Relaxed structures from a DFT study of these cases:
- atomic B on the Al(111) surface; 2.0 B atoms/nm²
- subsurface interstitial B under the Al(111) surface; 2.0 B atoms/nm²

They can include metastable forms, forms that only their symmetry keeps from distorting, and reference structures, such as a clean host or a free molecule. Many lattices were held, and may come from another functional. Learned potentials proposed many of the starting structures, and made any amorphous part.

A slab (42 Al and 1 B atoms), relaxed in rev-vdW-DF2 with the first 14 atoms held:
43
Lattice="7.553 0 0 -3.7765 6.5411 0 0 0 25.2" pbc="T T F"
Al 4.316 0.623 5.5
Al -0.54 1.557 5.5
Al 2.158 2.492 5.5
Al 4.856 3.426 5.5
Al 0 4.361 5.5
Al 2.697 5.295 5.5
Al -2.158 6.23 5.5
Al 5.935 0.311 7.831
Al 1.079 1.246 7.831
Al 3.776 2.18 7.831
Al -1.079 3.115 7.831
Al 1.618 4.049 7.831
Al 4.316 4.984 7.831
Al -0.54 5.918 7.831
Al 2.691 0.941 10.121
Al 5.391 1.867 10.125
Al 0.538 2.803 10.122
Al 3.235 3.744 10.114
Al -1.614 4.669 10.119
Al 1.076 5.606 10.118
Al 3.769 6.535 10.125
Al 4.866 3.449 12.449
Al 4.29 0.634 12.468
Al -0.565 1.567 12.455
Al 2.144 2.544 12.477
Al 0.018 4.386 12.499
Al 2.686 5.287 12.504
Al -2.164 6.247 12.464
Al 1.04 1.255 14.713
Al 5.899 0.293 14.776
Al 3.776 2.199 14.758
Al -1.114 3.114 14.776
Al 4.359 5.023 14.804
Al -0.534 5.926 14.846
Al 1.638 3.997 14.997
Al -0.086 0.395 17.098
Al 2.355 1.698 17.11
Al 5.128 1.794 17.167
B 1.774 3.737 17.222
Al 1.134 5.722 17.213
Al -0.214 3.191 17.327
Al 3.799 4.124 17.311
Al -1.568 5.575 17.413

A slab (42 Al and 1 B atoms), relaxed in rev-vdW-DF2 with the first 14 atoms held:
43
Lattice="7.553 0 0 -3.7765 6.5411 0 0 0 25.2" pbc="T T F"
Al 4.316 0.623 5.5
Al -0.54 1.557 5.5
Al 2.158 2.492 5.5
Al 4.856 3.426 5.5
Al 0 4.361 5.5
Al 2.697 5.295 5.5
Al -2.158 6.23 5.5
Al 5.935 0.311 7.831
Al 1.079 1.246 7.831
Al 3.776 2.18 7.831
Al -1.079 3.115 7.831
Al 1.618 4.049 7.831
Al 4.316 4.984 7.831
Al -0.54 5.918 7.831
Al 2.697 0.943 10.13
Al 5.401 1.853 10.116
Al 0.531 2.796 10.129
Al 3.22 3.738 10.116
Al -1.608 4.682 10.117
Al 1.079 5.605 10.119
Al -3.765 6.534 10.127
Al 4.854 3.422 12.441
Al 4.314 0.614 12.487
Al -0.559 1.534 12.499
Al 2.146 2.511 12.5
Al -0.003 4.359 12.489
Al 2.692 5.29 12.489
Al -2.14 6.222 12.5
Al 3.707 2.122 14.778
Al -1.005 3.076 14.779
Al 4.3 5.06 14.781
Al 5.948 0.26 14.851
Al 1.076 1.238 14.924
Al 1.566 4.047 14.854
Al -0.514 5.95 14.852
B 4.851 3.419 16.064
Al 1.073 5.6 17.185
Al 0 0.033 17.274
Al 2.658 0.914 17.277
Al 5.384 1.74 17.347
Al 0.567 2.774 17.276
Al 3.134 3.801 17.348
Al -1.515 4.72 17.347

A slab (42 Al and 1 B atoms), relaxed in rev-vdW-DF2 with the first 14 atoms held:
43
Lattice="7.553 0 0 -3.7765 6.5411 0 0 0 25.2" pbc="T T F"
Al 4.316 0.623 5.5
Al -0.54 1.557 5.5
Al 2.158 2.492 5.5
Al 4.856 3.426 5.5
Al 0 4.361 5.5
Al 2.697 5.295 5.5
Al -2.158 6.23 5.5
Al 5.935 0.311 7.831
Al 1.079 1.246 7.831
Al 3.776 2.18 7.831
Al -1.079 3.115 7.831
Al 1.618 4.049 7.831
Al 4.316 4.984 7.831
Al -0.54 5.918 7.831
Al 7.544 0.005 10.141
Al 2.688 0.925 10.121
Al 5.389 1.865 10.115
Al 0.535 2.795 10.125
Al 3.239 3.741 10.121
Al -1.62 4.662 10.129
Al 1.072 5.604 10.129
Al 4.318 0.628 12.469
Al -0.541 1.555 12.518
Al 2.168 2.505 12.466
Al 4.886 3.399 12.49
Al 0.01 4.334 12.501
Al 2.711 5.305 12.468
Al -2.13 6.229 12.49
Al 5.86 0.271 14.82
Al 1.004 1.219 14.791
Al 1.628 4.023 14.846
Al 4.321 4.91 14.753
Al -0.53 5.894 14.763
Al 3.66 2.138 14.875
Al -1.123 3.065 15.064
B -3.119 6.305 16.459
Al 2.209 1.156 17.234
Al -1.609 4.888 17.182
Al 6.807 1.128 17.344
Al 3.036 4.807 17.252
Al 0.719 6.239 17.255
Al 4.564 2.556 17.426
Al 0.682 3.428 17.387

A slab (42 Al and 1 B atoms), relaxed in rev-vdW-DF2 with the first 14 atoms held:
43
Lattice="7.553 0 0 -3.7765 6.5411 0 0 0 25.2" pbc="T T F"
Al 4.316 0.623 5.5
Al -0.54 1.557 5.5
Al 2.158 2.492 5.5
Al 4.856 3.426 5.5
Al 0 4.361 5.5
Al 2.697 5.295 5.5
Al -2.158 6.23 5.5
Al 5.935 0.311 7.831
Al 1.079 1.246 7.831
Al 3.776 2.18 7.831
Al -1.079 3.115 7.831
Al 1.618 4.049 7.831
Al 4.316 4.984 7.831
Al -0.54 5.918 7.831
Al 2.718 0.927 10.135
Al 5.392 1.864 10.133
Al 0.533 2.794 10.129
Al 3.239 3.737 10.134
Al -1.62 4.679 10.122
Al 1.089 5.611 10.11
Al 3.778 6.536 10.119
Al 4.344 0.609 12.549
Al -0.559 1.523 12.494
Al 2.153 2.476 12.456
Al 4.826 3.45 12.481
Al 0.008 4.391 12.451
Al 2.678 5.315 12.502
Al -2.152 6.239 12.484
Al -1.012 3.165 14.665
Al 1.094 1.238 14.823
Al 3.805 2.151 14.789
Al 1.683 3.959 14.83
Al 4.265 5.037 14.775
Al -0.531 5.903 14.908
Al 5.915 0.379 15.154
B 5.411 2.41 16.353
Al -1.721 4.493 17.05
Al 0.03 2.282 17.19
Al 3.345 3.279 17.194
Al 0.947 4.943 17.223
Al 2.437 0.709 17.296
Al 3.675 6.018 17.375
Al 5.188 0.927 17.91

A slab (42 Al and 1 B atoms), relaxed in rev-vdW-DF2 with the first 14 atoms held:
43
Lattice="7.553 0 0 -3.7765 6.5411 0 0 0 25.2" pbc="T T F"
Al 4.316 0.623 5.5
Al -0.54 1.557 5.5
Al 2.158 2.492 5.5
Al 4.856 3.426 5.5
Al 0 4.361 5.5
Al 2.697 5.295 5.5
Al -2.158 6.23 5.5
Al 5.935 0.311 7.831
Al 1.079 1.246 7.831
Al 3.776 2.18 7.831
Al -1.079 3.115 7.831
Al 1.618 4.049 7.831
Al 4.316 4.984 7.831
Al -0.54 5.918 7.831
Al -0.001 0.001 10.077
Al 2.706 0.946 10.108
Al 5.381 1.87 10.108
Al 0.558 2.81 10.118
Al 3.243 3.725 10.108
Al -1.622 4.653 10.118
Al 1.064 5.619 10.118
Al -0.555 1.664 12.425
Al 2.613 5.228 12.425
Al -2.058 6.189 12.424
Al 4.277 0.638 12.508
Al 2.191 2.517 12.508
Al 4.861 3.385 12.507
Al 0 4.361 12.525
B 0 -0.001 13.677
Al 3.776 2.18 14.829
Al 5.85 0.353 14.944
Al 1.158 1.296 14.945
Al -1.089 3.168 14.85
Al 1.577 4.013 14.85
Al 4.32 4.889 14.945
Al -0.488 5.898 14.85
Al 2.692 0.915 17.261
Al 5.412 1.87 17.26
Al 0.54 2.777 17.289
Al 3.224 3.748 17.261
Al -1.638 4.679 17.291
Al 1.098 5.617 17.288
Al 3.777 6.537 17.384

A slab (42 Al and 1 B atoms), relaxed in rev-vdW-DF2 with the first 14 atoms held:
43
Lattice="7.553 0 0 -3.7765 6.5411 0 0 0 25.2" pbc="T T F"
Al 4.316 0.623 5.5
Al -0.54 1.557 5.5
Al 2.158 2.492 5.5
Al 4.856 3.426 5.5
Al 0 4.361 5.5
Al 2.697 5.295 5.5
Al -2.158 6.23 5.5
Al 5.935 0.311 7.831
Al 1.079 1.246 7.831
Al 3.776 2.18 7.831
Al -1.079 3.115 7.831
Al 1.618 4.049 7.831
Al 4.316 4.984 7.831
Al -0.54 5.918 7.831
Al 0.027 0.033 10.068
Al 2.679 0.936 10.141
Al 5.398 1.872 10.107
Al 3.225 3.69 10.111
Al -1.642 4.652 10.092
Al 1.054 5.621 10.104
Al 0.554 2.784 10.15
Al 2.807 5.333 12.265
Al -0.048 4.268 12.427
Al 4.281 0.598 12.451
Al -0.554 1.494 12.529
Al 4.83 3.347 12.494
Al -2.097 6.124 12.53
Al 2.118 2.513 12.757
B 1.606 4.622 13.871
Al 5.825 0.043 14.814
Al 3.88 4.501 14.823
Al 0.926 0.708 14.862
Al 3.675 1.709 14.919
Al -1.283 2.796 14.894
Al -0.451 5.461 14.859
Al 1.434 3.25 15.437
Al -1.755 4.284 17.211
Al 3.578 6.099 17.226
Al 2.526 0.519 17.266
Al 5.239 1.437 17.289
Al 3.114 3.343 17.546
Al 0.914 5.2 17.49
Al 0.343 2.351 17.699

A slab (42 Al and 1 B atoms), relaxed in rev-vdW-DF2 with the first 14 atoms held:
43
Lattice="7.553 0 0 -3.7765 6.5411 0 0 0 25.2" pbc="T T F"
Al 4.316 0.623 5.5
Al -0.54 1.557 5.5
Al 2.158 2.492 5.5
Al 4.856 3.426 5.5
Al 0 4.361 5.5
Al 2.697 5.295 5.5
Al -2.158 6.23 5.5
Al 5.935 0.311 7.831
Al 1.079 1.246 7.831
Al 3.776 2.18 7.831
Al -1.079 3.115 7.831
Al 1.618 4.049 7.831
Al 4.316 4.984 7.831
Al -0.54 5.918 7.831
Al 7.54 0.002 10.117
Al 2.707 0.946 10.12
Al 5.396 1.87 10.12
Al 0.55 2.8 10.129
Al 3.236 3.749 10.129
Al -1.612 4.659 10.121
Al 1.069 5.602 10.129
Al -2.159 6.228 12.448
Al 4.316 0.623 12.492
Al -0.543 1.555 12.491
Al 2.182 2.489 12.504
Al 4.86 3.421 12.49
Al -0.012 4.341 12.507
Al 2.689 5.315 12.503
Al 1.068 1.315 14.788
Al 4.258 4.928 14.786
Al -0.466 5.887 14.789
Al 5.891 0.313 14.858
Al 3.806 2.212 14.856
Al -1.06 3.066 14.857
Al 1.62 4.043 14.926
B -2.159 6.221 16.083
Al 5.394 1.864 17.195
Al 7.441 0.059 17.344
Al 2.807 0.992 17.342
Al 0.545 2.834 17.276
Al 3.202 3.72 17.276
Al -1.617 4.539 17.347
Al 1.107 5.577 17.274

A slab (42 Al and 1 B atoms), relaxed in rev-vdW-DF2 with the first 14 atoms held:
43
Lattice="7.553 0 0 -3.7765 6.5411 0 0 0 25.2" pbc="T T F"
Al 4.316 0.623 5.5
Al -0.54 1.557 5.5
Al 2.158 2.492 5.5
Al 4.856 3.426 5.5
Al 0 4.361 5.5
Al 2.697 5.295 5.5
Al -2.158 6.23 5.5
Al 5.935 0.311 7.831
Al 1.079 1.246 7.831
Al 3.776 2.18 7.831
Al -1.079 3.115 7.831
Al 1.618 4.049 7.831
Al 4.316 4.984 7.831
Al -0.54 5.918 7.831
Al 0 0.005 10.126
Al 2.698 0.945 10.121
Al 5.393 1.876 10.125
Al 0.533 2.806 10.129
Al 3.245 3.738 10.141
Al -1.619 4.675 10.113
Al 1.08 5.601 10.121
Al 4.321 0.602 12.474
Al -0.566 1.55 12.504
Al 2.144 2.458 12.494
Al 4.857 3.416 12.521
Al -0.036 4.344 12.482
Al 2.707 5.272 12.464
Al -2.149 6.22 12.466
Al 1.555 4.078 14.744
Al 5.925 0.297 14.843
Al 1.063 1.25 14.771
Al 3.791 2.258 14.813
Al 4.343 5.072 14.805
Al -0.507 6.032 14.878
Al -1.103 3.165 15.055
B 2.649 3.263 16.471
Al 3.075 1.227 17.236
Al 0.667 2.679 17.186
Al -3.112 6.528 17.248
Al 4.535 3.814 17.335
Al 2.05 5.226 17.256
Al 5.809 1.422 17.378
Al -0.667 5.037 17.429

A slab (42 Al and 1 B atoms), relaxed in rev-vdW-DF2 with the first 14 atoms held:
43
Lattice="7.553 0 0 -3.7765 6.5411 0 0 0 25.2" pbc="T T F"
Al 4.316 0.623 5.5
Al -0.54 1.557 5.5
Al 2.158 2.492 5.5
Al 4.856 3.426 5.5
Al 0 4.361 5.5
Al 2.697 5.295 5.5
Al -2.158 6.23 5.5
Al 5.935 0.311 7.831
Al 1.079 1.246 7.831
Al 3.776 2.18 7.831
Al -1.079 3.115 7.831
Al 1.618 4.049 7.831
Al 4.316 4.984 7.831
Al -0.54 5.918 7.831
Al 2.691 0.941 10.122
Al 5.391 1.867 10.125
Al 0.537 2.803 10.12
Al 3.236 3.744 10.114
Al -1.613 4.669 10.121
Al 1.076 5.605 10.119
Al 3.771 6.535 10.125
Al 4.291 0.633 12.47
Al -0.565 1.57 12.458
Al 2.143 2.543 12.473
Al 4.866 3.449 12.451
Al 0.017 4.388 12.501
Al 2.689 5.287 12.506
Al -2.165 6.247 12.468
Al 1.041 1.259 14.718
Al 5.897 0.299 14.782
Al 3.769 2.201 14.755
Al -1.112 3.114 14.786
Al 4.358 5.024 14.815
Al -0.534 5.923 14.853
Al 1.638 4.006 15.021
Al -0.101 0.439 17.106
Al 2.346 1.742 17.118
Al 5.117 1.833 17.166
Al 1.12 5.76 17.227
B 1.76 3.774 17.251
Al 3.785 4.169 17.337
Al -0.235 3.242 17.359
Al -1.583 5.624 17.424
